Relaxed structures from a DFT study of gaseous Si(NMe2)3(OH); name: tris(dimethylamino)(hydroxy)silane

They can include metastable forms and fragments. An ion may have rearranged or come apart. Learned potentials proposed many of the starting structures.

The neutral form of Si(NMe2)3(OH) (6 C, 19 H, 3 N, 1 O and 1 Si atoms, singlet), relaxed in ωB97X-D3(BJ):
30
pbc="F F F"
Si -0.115 -0.457 -0.383
C -0.095 -2.427 1.528
N -0.492 -1.078 1.169
C -0.834 -0.256 2.31
H -0.907 -2.948 2.069
H 0.141 -3.008 0.626
H 0.799 -2.432 2.184
H -1.059 0.77 1.988
H -0.008 -0.209 3.047
H -1.721 -0.655 2.839
C -0.668 2.107 -1.308
N -1.108 0.926 -0.597
C -2.539 0.878 -0.379
H -1.122 2.183 -2.316
H 0.424 2.094 -1.429
H -0.938 3.026 -0.754
H -2.813 -0.038 0.166
H -3.106 0.895 -1.332
H -2.884 1.741 0.222
C 2.227 -0.118 -1.865
N 1.54 -0.087 -0.59
C 2.273 0.592 0.457
H 1.627 -0.665 -2.604
H 3.203 -0.63 -1.772
H 2.425 0.9 -2.258
H 3.264 0.127 0.613
H 1.724 0.534 1.409
H 2.442 1.663 0.227
O -0.381 -1.645 -1.51
H -1.299 -1.782 -1.756

The cation of Si(NMe2)3(OH) (6 C, 19 H, 3 N, 1 O and 1 Si atoms, charge +1, doublet), relaxed in ωB97X-D3(BJ):
30
pbc="F F F"
Si -0.136 0.75 -0.075
C 0.309 0.424 -2.766
N -0.597 0.322 -1.625
C -1.992 0.078 -1.985
H 1.334 0.644 -2.431
H 0.328 -0.522 -3.333
H -0.002 1.229 -3.453
H -2.094 -0.888 -2.509
H -2.377 0.87 -2.648
H -2.627 0.05 -1.087
C 2.26 0.765 1.364
N 1.464 0.161 0.307
C 1.907 -1.154 -0.118
H 2.256 0.126 2.265
H 3.304 0.859 1.023
H 1.874 1.76 1.613
H 1.888 -1.866 0.728
H 2.948 -1.092 -0.476
H 1.272 -1.535 -0.927
C -1.099 0.282 2.503
N -0.971 -0.189 1.132
C -1.228 -1.606 0.948
H -0.398 -0.256 3.166
H -0.908 1.36 2.558
H -2.122 0.081 2.862
H -1.131 -1.883 -0.109
H -0.528 -2.213 1.55
H -2.25 -1.841 1.288
O -0.185 2.297 0.412
H -0.5 2.989 -0.177
